Relaxed point defects in ZnBeSi2N4 (P21)

Each is one defect in a periodic cell, named by the atoms that it adds and removes. Nearby atoms may have rearranged, and its site needn't be the most stable one. Unless it was free, the lattice is the bulk crystal's, which may come from another functional.

N in place of one Si atom (Be16N65Si31Zn16, charge -6, atomic moments summing to 0.5 μB), loosely relaxed in r2SCAN:
128
Lattice="6.0141 9.6824 -0.0026 -6.0141 9.6824 0.0026 5.974 0 10.2421" pbc="T T T"
Si 0.636 4.491 0.418
Zn -2.055 9.734 0.415
Si 0.795 9.652 0.401
N -4.136 10.077 0.441
N 0.651 11.405 0.449
Zn -2.255 14.475 0.434
Si 0.709 14.526 0.42
N 0.441 2.655 0.542
Zn -2.279 4.866 0.458
N 0.596 6.491 0.484
N -2.105 6.834 0.515
N 3.926 6.789 0.538
Zn 4.035 9.641 0.467
N -2 11.767 0.533
N 0.565 16.231 0.501
N 3.905 11.61 0.574
Be 0.74 7.17 2.049
N 0.804 9.046 2.044
Be 0.676 2.541 2.125
Si -4.03 9.733 2.119
Be 0.76 12.054 2.071
N 0.794 13.869 2.057
N 0.73 4.36 2.229
Si 3.794 7.234 2.19
Si -2.244 7.268 2.176
Si -2.268 12.1 2.179
Si 3.809 12.054 2.203
Be 0.683 16.937 2.157
N -2.329 8.983 2.322
N 3.69 4.16 2.385
N 6.647 8.815 2.444
N 3.72 8.964 2.39
N 3.726 13.807 2.36
N 2.2 1.766 2.663
N 2.278 6.586 2.791
N 2.268 11.397 2.781
N 2.295 16.211 2.762
Si 2.21 9.644 2.914
Si 2.218 14.498 2.928
Be -0.736 4.836 3.049
Si 2.181 4.852 2.986
Be -0.891 9.655 3.046
N 5.152 6.569 3.101
N -0.827 6.65 3.062
Be 5.346 9.551 3.076
N -0.859 11.472 3.085
N 5.196 11.476 3.107
Be -0.803 14.492 3.051
Zn 2.211 2.196 4.627
N 2.069 4.368 4.632
N -0.627 8.993 4.641
N 2.066 9.255 4.589
N -0.601 13.835 4.642
N 2.077 14.083 4.596
Zn 2.181 17.126 4.585
Si -0.769 7.256 4.695
Zn 2.196 7.258 4.684
Si 5.272 7.266 4.707
Si -0.769 12.097 4.731
Zn 2.192 12.088 4.676
Si 5.257 12.096 4.722
N 5.372 13.841 4.68
N 5.361 8.993 4.759
N 8.132 9.349 4.771
Zn 3.749 4.813 5.529
Si 0.686 9.672 5.528
Si 0.706 14.53 5.541
Si 0.696 4.816 5.553
N 0.557 6.564 5.584
N 6.593 6.578 5.582
N 3.877 6.819 5.628
Zn -2.247 9.731 5.597
Zn 3.741 9.686 5.56
Si 6.74 9.667 5.586
N 0.572 11.41 5.583
N 6.539 11.427 5.631
Zn 3.74 14.531 5.577
N 3.868 16.512 5.623
N 3.897 2.056 5.708
N 3.863 11.687 5.658
N 0.798 9.022 7.13
N 6.79 4.219 7.16
Be 0.698 7.228 7.22
Be 6.724 7.247 7.21
Be 0.706 12.033 7.242
Be 6.736 12.044 7.207
N 6.769 13.898 7.194
Si 3.75 7.254 7.292
N 6.729 9.04 7.251
Si 3.746 12.08 7.34
Si 3.764 16.932 7.304
N 3.666 4.222 7.405
N 3.713 8.984 7.427
Si 3.777 2.441 7.468
N 9.705 8.973 7.452
N 3.689 13.824 7.48
N 8.21 11.352 7.828
N 2.235 6.581 7.879
N 8.26 6.568 7.87
N 2.246 11.385 7.887
Si 2.18 4.846 8.048
Si 2.197 9.64 8.032
N 5.313 1.766 8.131
Be 5.142 4.923 8.098
N 5.178 6.685 8.142
Be 5.264 9.599 8.147
Si 8.207 9.625 8.057
Si 2.169 14.504 8.079
Be 5.228 14.503 8.142
Be -0.741 9.636 8.209
N 5.183 11.476 8.185
N 5.182 16.265 8.153
N 5.202 4.358 9.606
N 2.289 9.151 9.637
N 5.352 18.612 9.621
Si 5.082 2.576 9.728
N 8.081 4.418 9.709
N 8.155 9.233 9.739
Zn 8.306 12.088 9.741
N 5.394 13.848 9.746
N 8.051 14.105 9.712
Si 5.291 7.201 9.84
Zn 8.194 7.193 9.84
N 5.464 8.955 9.751
Si 5.307 12.114 9.816
Si 5.263 16.993 9.813
Zn 2.118 7.275 9.854
Zn 2.066 11.871 9.909

Zn in place of one N atom (Be16N63Si32Zn17, charge +1), loosely relaxed in r2SCAN:
128
Lattice="6.0141 9.6824 -0.0026 -6.0141 9.6824 0.0026 5.974 0 10.2421" pbc="T T T"
N -2.235 11.754 0.316
Zn -2.236 4.832 0.432
Si 0.697 4.864 0.421
Si -5.313 9.686 0.426
Zn -2.249 9.739 0.448
Si 0.69 9.697 0.417
Zn 3.782 9.688 0.447
Zn -2.235 14.54 0.429
Si 0.724 14.547 0.403
N 0.555 1.744 0.47
N 0.574 6.608 0.484
N -2.124 6.828 0.503
N 3.898 6.86 0.515
N 0.54 11.451 0.535
N 3.893 11.703 0.511
N 0.583 16.273 0.482
Be 1.155 12.261 1.901
Si -2.403 12.089 2.009
N 0.854 13.902 2.035
Be 0.684 2.379 2.091
N 0.753 4.254 2.069
Be 0.773 7.177 2.077
N 6.777 9.046 2.06
N 0.751 9.115 2.095
Be 0.703 16.91 2.099
Si -2.311 7.22 2.152
Si 3.779 7.257 2.187
Si 3.854 12.114 2.183
N 3.678 4.16 2.322
N -2.334 8.95 2.347
N 3.709 9.002 2.361
N 3.753 13.863 2.367
N 2.15 1.731 2.711
N 2.256 6.59 2.768
Zn -0.581 11.074 2.797
N 2.351 11.441 2.755
N 2.241 16.247 2.778
Si 2.19 4.838 2.934
Si -3.841 9.674 2.932
Be -0.729 4.772 3.019
Be -0.73 8.768 3.031
Si 2.226 9.701 2.96
Be 5.265 9.651 3.024
Si 2.227 14.519 2.959
N 5.189 6.629 3.058
N -0.815 6.793 3.066
N 5.232 11.491 3.053
Be -0.814 14.471 3.051
Zn 2.258 2.411 4.637
N 2.091 4.42 4.601
N 5.406 9.008 4.641
N 2.08 9.287 4.615
N 8.104 9.271 4.602
N 5.411 13.857 4.639
N 2.09 14.101 4.618
Zn 2.207 7.27 4.689
Si 5.276 7.266 4.699
N -0.599 8.957 4.703
Zn 2.208 12.095 4.706
Si 5.3 12.109 4.698
N -0.598 13.862 4.664
Zn 2.207 16.955 4.692
Si -0.743 7.221 4.796
Si -0.587 12.11 4.804
Si 6.717 9.694 5.543
N 3.937 2.004 5.622
Si 0.717 4.825 5.554
Zn 3.773 4.835 5.564
N 0.591 6.561 5.621
N 6.592 6.599 5.602
N 3.89 6.848 5.635
Zn -2.24 9.698 5.561
Si 0.715 9.694 5.591
Zn 3.78 9.684 5.576
N 6.618 11.435 5.583
N 3.916 11.691 5.635
Si 0.709 14.546 5.56
Zn 3.772 14.489 5.583
N 3.873 16.495 5.662
N 0.655 11.425 5.773
N 6.783 4.243 7.199
Be 0.728 7.233 7.241
Be 6.726 7.249 7.222
N 0.773 9.041 7.214
N 6.778 9.074 7.188
Be 6.74 12.08 7.203
N 6.788 13.899 7.186
Si 3.786 2.417 7.296
Si 3.768 7.258 7.307
Be 0.749 12.085 7.292
Si 3.78 12.096 7.312
Si 3.759 16.94 7.327
N 3.709 4.159 7.477
N 3.705 9.001 7.487
N 9.711 9.001 7.479
N 3.698 13.842 7.496
N 2.258 6.575 7.891
N 8.258 6.599 7.897
N 2.277 11.41 7.889
N 8.277 11.422 7.869
Si 2.193 4.832 8.049
Be 5.242 4.826 8.144
Si 2.192 9.675 8.073
Be 5.237 9.668 8.143
Si 8.198 9.68 8.053
Si 2.183 14.539 8.065
Be 5.233 14.511 8.147
N 5.185 1.804 8.188
N 5.188 6.657 8.182
Be -0.78 9.659 8.157
N 5.225 11.495 8.161
N 5.183 16.33 8.184
N 8.054 4.469 9.731
N 2.05 9.262 9.743
N 8.055 9.295 9.74
Zn 8.2 12.099 9.75
Zn 2.064 12.157 9.715
N 8.076 14.099 9.717
Si 5.236 2.432 9.811
N 5.37 4.173 9.763
Zn 2.166 7.269 9.79
Si 5.235 7.278 9.818
Zn 8.189 7.275 9.802
N 5.355 9.022 9.782
Si 5.209 12.144 9.788
N 5.384 13.871 9.765
Si 5.246 16.955 9.822
N 5.364 18.691 9.768

Zn in place of one N atom (Be16N63Si32Zn17, charge +3), loosely relaxed in r2SCAN:
128
Lattice="6.0141 9.6824 -0.0026 -6.0141 9.6824 0.0026 5.974 0 10.2421" pbc="T T T"
Zn -2.217 4.836 0.429
Si 0.72 4.841 0.421
Si -5.295 9.687 0.433
Zn -2.242 9.66 0.421
Si 0.731 9.673 0.398
Zn 3.81 9.688 0.447
Zn -2.221 14.578 0.41
Si 0.737 14.563 0.408
N 0.595 1.748 0.49
N 0.597 6.587 0.485
N -2.106 6.838 0.506
N 3.916 6.867 0.523
N 0.581 11.435 0.541
N -2.096 11.682 0.536
N 3.922 11.698 0.518
N 0.599 16.283 0.487
Be 1.22 12.298 1.828
N 0.861 13.912 2.042
Be 0.683 2.388 2.11
N 0.779 4.246 2.083
Be 0.775 7.127 2.082
N 0.757 9.146 2.107
N 6.811 9.061 2.07
Si -2.476 12.224 2.094
Be 0.727 16.925 2.101
Si -2.291 7.231 2.15
Si 3.799 7.265 2.192
Si 3.865 12.115 2.188
N 3.696 4.207 2.353
N -2.282 8.992 2.356
N 3.731 9.008 2.363
N 3.763 13.863 2.368
Zn -0.508 10.883 2.621
N 2.218 1.736 2.779
N 2.267 6.605 2.776
N 2.329 11.446 2.75
N 2.265 16.264 2.783
Be -0.719 4.732 3.029
Si 2.18 4.874 2.971
Si -3.815 9.661 2.956
Si 2.26 9.696 2.963
Be 5.282 9.652 3.038
Be -0.763 14.526 3.04
Si 2.246 14.533 2.96
N 5.21 6.638 3.06
N -0.794 6.814 3.067
Be -0.695 8.672 3.057
N 5.241 11.493 3.068
N 2.093 4.421 4.621
N 5.413 9.007 4.647
N 2.093 9.284 4.613
N 8.109 9.268 4.616
N -0.609 13.852 4.634
N 2.092 14.102 4.612
Zn 2.194 2.425 4.707
Zn 2.211 7.271 4.707
Si 5.284 7.268 4.706
N -0.602 8.946 4.701
Zn 2.224 12.11 4.696
Si 5.29 12.105 4.718
N 5.413 13.852 4.651
Zn 2.207 16.947 4.706
Si -0.74 7.207 4.816
Si -0.747 12.153 4.808
N 3.876 1.988 5.642
Si 0.712 4.823 5.574
Zn 3.769 4.86 5.58
N 0.597 6.557 5.633
N 6.592 6.582 5.603
N 3.897 6.849 5.639
Zn -2.243 9.664 5.581
Si 0.712 9.667 5.567
Zn 3.79 9.676 5.587
Si 6.717 9.682 5.56
N 0.582 11.414 5.588
N 6.593 11.424 5.617
N 3.902 11.685 5.644
Si 0.716 14.535 5.556
Zn 3.771 14.486 5.594
N 3.874 16.486 5.67
N 6.786 4.217 7.187
Be 0.73 7.228 7.249
Be 6.73 7.232 7.228
N 0.775 9.06 7.199
N 6.783 9.062 7.201
Be 0.723 12.088 7.243
Be 6.739 12.078 7.228
N 6.786 13.892 7.204
Si 3.773 2.415 7.325
Si 3.778 7.256 7.313
Si 3.777 12.096 7.317
Si 3.763 16.925 7.339
N 3.71 4.155 7.478
N 3.711 9 7.494
N 9.72 8.991 7.486
N 3.71 13.835 7.502
N 2.264 6.576 7.891
N 8.261 6.574 7.906
N 2.258 11.417 7.883
N 8.272 11.412 7.89
Si 2.196 4.834 8.057
Be 5.245 4.819 8.146
Si 2.194 9.671 8.063
Be 5.243 9.653 8.148
Si 8.207 9.664 8.058
Si 2.19 14.513 8.067
N 5.2 1.803 8.174
N 5.198 6.644 8.182
Be -0.771 9.653 8.156
N 5.193 11.484 8.207
Be 5.244 14.506 8.152
N 5.194 16.325 8.192
N 8.085 4.412 9.743
N 2.062 9.269 9.736
N 8.089 9.276 9.745
Zn 8.248 12.107 9.746
N 8.085 14.099 9.726
Si 5.268 2.428 9.812
N 5.389 4.166 9.765
Zn 2.181 7.264 9.786
Si 5.258 7.259 9.814
Zn 8.21 7.259 9.8
N 5.384 9.008 9.784
Zn 2.151 12.097 9.76
Si 5.259 12.143 9.817
N 5.388 13.862 9.788
Si 5.263 16.963 9.824
N 5.387 18.698 9.77

Zn in place of one N atom (Be16N63Si32Zn17, charge +5), loosely relaxed in r2SCAN:
128
Lattice="6.0141 9.6824 -0.0026 -6.0141 9.6824 0.0026 5.974 0 10.2421" pbc="T T T"
Si 0.728 4.876 0.442
Zn 3.786 9.604 0.416
Zn -2.197 9.682 0.436
Si 0.723 9.7 0.421
Zn -2.25 14.497 0.441
Si 0.74 14.547 0.412
N 0.611 16.427 0.436
Si 0.814 18.379 0.363
Zn -2.221 4.902 0.479
N 0.61 6.597 0.479
N 3.877 6.803 0.51
N -2.057 6.866 0.525
N 0.603 11.453 0.469
N -2.105 11.691 0.506
N 4.351 11.589 0.614
Zn 0.105 1.201 1.353
N 6.779 9.124 2.032
N 0.793 13.964 2.047
N 0.781 4.294 2.101
Be 0.734 7.269 2.097
N 0.788 9.088 2.056
Be 0.735 12.101 2.074
Si -2.225 7.282 2.193
Si 3.782 7.252 2.179
Si -2.221 12.133 2.168
Si 3.827 12.151 2.242
Be 0.68 16.681 2.224
N -2.308 9.028 2.343
N 3.738 9.003 2.347
N 3.737 13.865 2.339
N 3.716 4.18 2.354
N 2.192 1.78 2.697
N 2.322 11.435 2.694
N 2.26 16.271 2.747
Be 0.822 2.79 2.753
N 2.277 6.621 2.774
Si -3.785 9.692 2.944
Si 2.205 9.682 2.92
Si 2.215 14.525 2.945
Si 2.244 4.908 2.955
N 5.213 6.642 3.046
N -0.816 6.667 3.05
Be -0.743 9.674 3.016
N -0.814 11.504 3.024
Be -0.767 14.489 3.031
Be -0.781 4.893 3.056
Be 5.159 9.553 3.143
N 5.265 11.529 3.115
N 2.075 4.414 4.596
N -0.616 9.015 4.624
N 2.087 9.294 4.59
N 8.083 9.29 4.586
N -0.611 13.849 4.629
N 5.4 13.849 4.647
N 2.09 14.096 4.596
Si 5.282 7.248 4.709
Si -0.741 7.28 4.689
Zn 2.197 7.297 4.688
N 5.396 8.99 4.674
Si -0.724 12.113 4.665
Zn 2.201 12.099 4.659
Zn 2.2 16.956 4.681
Zn 2.212 2.426 4.751
Si 5.267 12.126 4.798
Zn 3.778 4.845 5.536
Si 0.695 4.863 5.546
Si 0.691 9.692 5.523
Si 0.703 14.525 5.529
N 3.895 1.983 5.582
N 0.569 6.592 5.582
N 6.596 6.581 5.589
N 3.887 6.833 5.609
Zn -2.24 9.654 5.555
Zn 3.751 9.672 5.574
Si 6.712 9.68 5.56
N 0.575 11.433 5.574
N 6.592 11.424 5.623
N 3.868 11.672 5.638
Zn 3.754 14.528 5.572
N 3.878 16.525 5.604
Si 3.746 2.41 7.221
N 6.771 4.223 7.172
Be 0.71 7.233 7.174
Be 6.735 7.24 7.205
N 0.753 9.056 7.173
N 6.789 9.064 7.189
Be 0.748 12.097 7.154
Be 6.708 12.083 7.221
N 6.781 13.895 7.177
Si 3.785 7.262 7.266
Si 3.762 12.088 7.303
Si 3.741 16.922 7.265
N 3.719 4.139 7.474
N 3.696 8.998 7.476
N 9.722 8.985 7.466
N 3.683 13.822 7.49
N 2.257 6.562 7.821
N 8.256 6.57 7.884
N 2.23 11.399 7.884
N 8.291 11.418 7.877
Si 2.193 4.824 8.009
Si 2.171 9.65 8.031
Si 8.212 9.66 8.042
Si 2.171 14.515 8.043
N 5.194 1.79 8.105
Be 5.272 4.895 8.059
Be -0.757 9.596 8.103
Be 5.243 9.66 8.142
Be 5.226 14.48 8.111
N 5.16 16.273 8.116
N 5.194 6.661 8.159
N 5.186 11.501 8.178
Si 5.014 2.654 9.525
N 5.376 4.253 9.731
N 8.041 4.376 9.732
Zn 2.385 7.108 9.663
N 2.079 9.245 9.73
N 8.095 9.297 9.729
Zn 2.309 12.123 9.695
Zn 8.085 12.134 9.694
N 8.112 14.13 9.721
Si 5.12 16.856 9.718
N 5.361 18.594 9.717
Si 5.293 7.286 9.801
Zn 8.179 7.276 9.775
N 5.398 9.021 9.754
Si 5.262 12.133 9.808
N 5.396 13.891 9.766

Zn in place of one N atom (Be16N63Si32Zn17, charge -1), loosely relaxed in r2SCAN:
128
Lattice="6.0141 9.6824 -0.0026 -6.0141 9.6824 0.0026 5.974 0 10.2421" pbc="T T T"
Zn -2.23 4.82 0.448
Si 0.705 4.84 0.42
Si -5.298 9.677 0.425
Si 0.725 9.668 0.414
N 0.615 11.426 0.428
N -2.196 11.754 0.387
Zn -2.234 14.526 0.433
Si 0.716 14.52 0.424
N 0.572 1.734 0.469
N 0.584 6.567 0.456
N -2.111 6.809 0.508
N 3.907 6.851 0.514
Zn -2.202 9.745 0.505
Zn 3.786 9.67 0.45
N 3.914 11.686 0.507
N 0.585 16.256 0.482
Be 0.823 7.187 2.037
N 0.922 8.883 1.97
Be 1.064 12.104 1.956
N 0.819 13.852 2.05
Be 0.682 2.375 2.096
N 0.754 4.236 2.068
N 6.781 9.032 2.055
Si -2.399 12.108 2.112
Be 0.717 16.899 2.1
Si -2.273 7.192 2.179
Si 3.789 7.25 2.191
Si 3.856 12.092 2.18
N 3.657 4.202 2.313
N -2.349 8.899 2.347
N 3.741 8.991 2.369
N 3.732 13.832 2.369
N 2.117 1.721 2.72
N 2.387 11.4 2.738
N 2.275 6.577 2.782
N 2.239 16.212 2.77
Si 2.181 4.845 2.936
Be -0.611 9.209 2.873
Si -3.826 9.658 2.923
Si 2.202 9.668 2.925
Zn -0.631 11.228 2.947
Be -0.756 4.815 3.03
Be 5.263 9.645 3.022
Si 2.201 14.483 2.955
N -0.834 6.63 3.065
N 5.204 6.635 3.063
N 5.241 11.486 3.053
Be -0.825 14.463 3.076
Zn 2.254 2.408 4.646
N 2.076 4.419 4.606
N -0.603 8.957 4.641
N 5.406 9.015 4.644
N 2.069 9.297 4.605
N 8.106 9.275 4.601
N 5.399 13.845 4.648
N 2.064 14.095 4.627
N 5.376 4.296 4.74
Si -0.745 7.232 4.717
Zn 2.189 7.291 4.682
Si 5.279 7.273 4.702
Zn 2.14 12.072 4.667
Si 5.285 12.105 4.698
Zn 2.222 16.956 4.669
Si -0.688 12.233 4.828
Zn -2.216 9.728 5.523
Si 0.679 9.727 5.545
Si 6.719 9.697 5.54
Si 0.699 4.832 5.55
Zn 3.722 4.879 5.602
N 0.576 6.569 5.606
N 6.608 6.636 5.614
N 3.883 6.88 5.639
Zn 3.762 9.688 5.559
N 6.6 11.434 5.592
N 3.885 11.694 5.621
Zn 3.758 14.5 5.568
Si 0.708 14.583 5.587
N 3.884 16.503 5.643
N 3.891 2.037 5.693
N 0.591 11.455 5.771
N 6.783 4.258 7.216
Be 0.719 7.247 7.216
Be 6.74 7.269 7.22
N 0.767 9.058 7.189
N 6.784 9.079 7.184
Be 6.728 12.074 7.214
N 6.782 13.908 7.192
Si 3.762 2.426 7.34
Si 3.764 7.271 7.311
Be 0.736 12.086 7.287
Si 3.768 12.096 7.3
Si 3.768 16.946 7.304
N 3.698 4.173 7.508
N 3.701 9.011 7.483
N 9.723 9.009 7.451
N 3.697 13.843 7.488
N 2.25 6.588 7.891
N 8.272 6.597 7.889
N 2.266 11.415 7.888
N 8.261 11.425 7.882
Si 8.21 9.683 8.041
Si 2.181 4.845 8.068
Be -0.774 9.659 8.143
Si 2.184 9.678 8.066
Si 2.189 14.538 8.069
Be 5.236 14.502 8.148
N 5.179 1.803 8.199
Be 5.239 4.83 8.156
N 5.182 6.658 8.178
Be 5.233 9.669 8.152
N 5.199 11.491 8.157
N 5.183 16.329 8.178
N 8.062 4.445 9.726
N 2.07 9.265 9.741
N 8.087 9.271 9.704
Zn 2.116 12.128 9.743
N 8.076 14.106 9.731
Si 5.25 2.419 9.817
N 5.374 4.156 9.767
Zn 2.182 7.27 9.812
Si 5.243 7.264 9.823
Zn 8.195 7.272 9.804
N 5.37 9.005 9.774
Si 5.231 12.117 9.804
Zn 8.215 12.102 9.763
N 5.385 13.856 9.761
Si 5.252 16.944 9.82
N 5.38 18.681 9.76

Zn in place of one N atom (Be16N63Si32Zn17, charge -3), loosely relaxed in r2SCAN:
128
Lattice="6.0141 9.6824 -0.0026 -6.0141 9.6824 0.0026 5.974 0 10.2421" pbc="T T T"
N 0.663 11.427 0.34
Si 0.726 4.838 0.43
Si -5.278 9.679 0.435
Si 0.735 9.684 0.418
N -2.165 11.758 0.38
Zn -2.206 14.518 0.442
Si 0.745 14.554 0.415
N 0.602 1.735 0.474
Zn -2.211 4.817 0.456
N 0.594 6.562 0.462
N -2.091 6.805 0.52
N 3.922 6.857 0.523
Zn 3.786 9.675 0.477
N 3.947 11.693 0.508
N 0.605 16.288 0.468
Zn -2.162 9.765 0.558
N 0.931 8.878 1.948
Be 0.838 7.212 2.042
Be 0.959 12.176 1.953
N 0.874 13.942 2.012
Be 0.752 2.373 2.101
N 0.779 4.227 2.07
N 6.793 9.042 2.065
Be 0.732 16.903 2.11
Si -2.251 7.177 2.199
Si 3.798 7.262 2.205
Si -2.192 12.097 2.153
Si 3.879 12.091 2.182
N 3.684 4.211 2.311
N -2.362 8.865 2.366
N 3.73 9.001 2.388
N 3.761 13.833 2.374
N 2.203 1.724 2.709
N 2.413 11.417 2.698
N 2.284 6.573 2.788
N 2.259 16.219 2.791
Si 2.212 4.834 2.933
Si -3.801 9.674 2.932
Si 2.137 9.711 2.921
Si 2.221 14.492 2.945
Be -0.741 4.803 3.037
Be 5.261 9.644 3.028
Zn -0.472 11.234 2.955
N -0.832 6.582 3.09
N 5.221 6.648 3.066
Be -0.803 9.309 3.08
N 5.275 11.483 3.054
Be -0.773 14.365 3.052
Zn 2.281 2.386 4.624
N 2.088 4.402 4.603
N 2.055 9.292 4.607
N 8.106 9.265 4.611
Zn 2.017 12.052 4.591
N 2.059 14.082 4.614
N 5.367 4.244 4.741
Zn 2.182 7.293 4.68
Si 5.284 7.264 4.702
N -0.618 8.837 4.741
N 5.406 9.009 4.659
Si 5.284 12.089 4.701
N 5.412 13.827 4.659
Zn 2.229 16.948 4.683
Si -0.745 7.154 4.751
Si -0.76 12.129 4.791
Si 0.646 9.72 5.532
Zn 3.744 9.692 5.547
Si 6.725 9.692 5.546
Zn -2.199 9.76 5.494
Si 0.721 4.798 5.557
Zn 3.74 4.852 5.596
N 0.595 6.522 5.629
N 6.606 6.613 5.617
N 3.885 6.868 5.64
N 6.601 11.426 5.599
N 3.861 11.701 5.602
Zn 3.744 14.445 5.566
Si 0.692 14.547 5.573
N 3.873 16.437 5.666
N 3.85 2.046 5.761
N 0.551 11.435 5.811
N 6.79 4.252 7.221
Be 0.73 7.245 7.219
Be 6.746 7.258 7.221
N 0.777 9.047 7.203
N 6.794 9.071 7.188
Be 6.74 12.06 7.225
N 6.806 13.889 7.199
Si 3.774 7.273 7.308
Be 0.728 12.076 7.294
Si 3.763 12.085 7.289
Si 3.771 16.937 7.308
Si 3.76 2.43 7.38
N 3.715 4.182 7.53
N 3.709 9.011 7.483
N 9.729 8.995 7.458
N 3.703 13.832 7.495
N 2.263 6.591 7.893
N 8.274 6.59 7.899
N 2.267 11.411 7.893
N 8.264 11.417 7.908
Si 2.199 4.85 8.069
Be -0.763 9.654 8.145
Si 2.189 9.676 8.07
Si 8.223 9.678 8.05
N 5.2 11.493 8.139
Si 2.195 14.531 8.072
N 5.186 1.803 8.221
Be 5.252 4.83 8.162
N 5.189 6.659 8.184
Be 5.238 9.674 8.158
Be 5.241 14.5 8.156
N 5.188 16.329 8.186
N 8.079 4.446 9.731
N 8.104 9.255 9.706
N 8.1 14.127 9.726
Si 5.28 2.419 9.829
N 5.397 4.157 9.772
Zn 2.211 7.286 9.815
Si 5.257 7.269 9.832
Zn 8.207 7.271 9.815
N 5.38 9.005 9.77
N 2.093 9.272 9.752
Zn 2.153 12.123 9.763
Si 5.261 12.117 9.798
Zn 8.249 12.125 9.786
N 5.413 13.868 9.753
Si 5.26 16.96 9.825
N 5.389 18.694 9.77

Zn in place of one N atom (Be16N63Si32Zn17, charge +2, atomic moments summing to 0.6 μB), loosely relaxed in r2SCAN:
128
Lattice="6.0141 9.6824 -0.0026 -6.0141 9.6824 0.0026 5.974 0 10.2421" pbc="T T T"
Zn -2.223 4.834 0.434
Si 0.714 4.85 0.424
Si -5.298 9.684 0.433
Zn -2.24 9.698 0.434
Si 0.712 9.688 0.41
Zn 3.8 9.686 0.449
N -2.173 11.717 0.409
Zn -2.223 14.557 0.424
Si 0.733 14.556 0.405
N 0.579 1.743 0.484
N 0.59 6.596 0.487
N -2.109 6.832 0.508
N 3.911 6.862 0.521
N 0.561 11.445 0.535
N 3.909 11.698 0.517
N 0.596 16.279 0.487
Be 1.185 12.279 1.856
N 0.861 13.907 2.04
Be 0.694 2.381 2.104
N 0.771 4.247 2.08
Be 0.781 7.145 2.081
N 0.756 9.137 2.105
N 6.799 9.052 2.069
Si -2.418 12.148 2.052
Be 0.72 16.918 2.102
Si -2.297 7.229 2.153
Si 3.795 7.257 2.191
Si 3.859 12.112 2.188
N 3.695 4.174 2.338
N -2.3 8.975 2.353
N 3.724 9.002 2.365
N 3.762 13.861 2.37
N 2.194 1.733 2.745
N 2.268 6.593 2.773
Zn -0.534 10.957 2.763
N 2.335 11.443 2.756
N 2.258 16.256 2.782
Si -3.823 9.668 2.945
Be -0.716 4.736 3.025
Si 2.195 4.85 2.953
Be -0.702 8.699 3.048
Be 5.277 9.649 3.034
Si 2.248 9.696 2.965
Be -0.778 14.493 3.046
Si 2.242 14.526 2.962
N 5.205 6.631 3.062
N -0.797 6.816 3.068
N 5.238 11.49 3.062
N 2.097 4.418 4.613
N 5.414 9.005 4.646
N 2.092 9.283 4.618
N 8.111 9.268 4.611
N 5.418 13.853 4.647
N 2.096 14.1 4.617
Zn 2.23 2.415 4.676
Zn 2.216 7.266 4.698
Si 5.285 7.265 4.705
N -0.593 8.953 4.707
Zn 2.22 12.101 4.707
Si 5.3 12.104 4.71
N -0.596 13.851 4.652
Zn 2.211 16.949 4.7
Si -0.736 7.214 4.811
Si -0.665 12.125 4.818
N 3.909 1.992 5.64
Si 0.721 4.823 5.566
Zn 3.778 4.842 5.574
N 0.6 6.559 5.628
N 6.597 6.587 5.605
N 3.899 6.845 5.639
Zn -2.239 9.677 5.577
Si 0.722 9.679 5.588
Zn 3.792 9.678 5.585
Si 6.721 9.686 5.554
N 6.611 11.427 5.601
N 3.913 11.686 5.64
Si 0.717 14.537 5.562
Zn 3.776 14.487 5.59
N 0.628 11.418 5.698
N 3.878 16.49 5.669
N 6.791 4.228 7.198
Be 0.734 7.228 7.249
Be 6.733 7.239 7.227
N 0.78 9.047 7.212
N 6.786 9.066 7.196
Be 6.744 12.076 7.217
N 6.792 13.893 7.197
Si 3.785 2.415 7.317
Si 3.779 7.255 7.313
Be 0.742 12.085 7.27
Si 3.782 12.093 7.315
Si 3.766 16.931 7.337
N 3.713 4.156 7.482
N 3.714 8.998 7.493
N 9.719 8.994 7.487
N 3.71 13.836 7.5
N 2.266 6.575 7.893
N 8.264 6.585 7.903
N 2.271 11.41 7.888
N 8.28 11.416 7.884
Si 2.198 4.834 8.056
Be 5.247 4.82 8.149
Si 2.199 9.67 8.072
Be 5.245 9.661 8.146
Si 8.206 9.671 8.06
Si 2.193 14.524 8.069
N 5.197 1.802 8.188
N 5.199 6.649 8.185
Be -0.77 9.654 8.161
N 5.216 11.489 8.179
Be 5.244 14.508 8.151
N 5.194 16.327 8.19
N 8.074 4.438 9.739
N 2.062 9.262 9.743
N 8.075 9.284 9.748
Zn 2.111 12.123 9.739
N 8.085 14.099 9.725
Si 5.257 2.43 9.818
N 5.383 4.169 9.768
Zn 2.179 7.264 9.79
Si 5.252 7.269 9.818
Zn 8.204 7.265 9.803
N 5.374 9.014 9.784
Si 5.234 12.141 9.798
Zn 8.226 12.103 9.751
N 5.39 13.865 9.777
Si 5.259 16.957 9.825
N 5.38 18.693 9.773
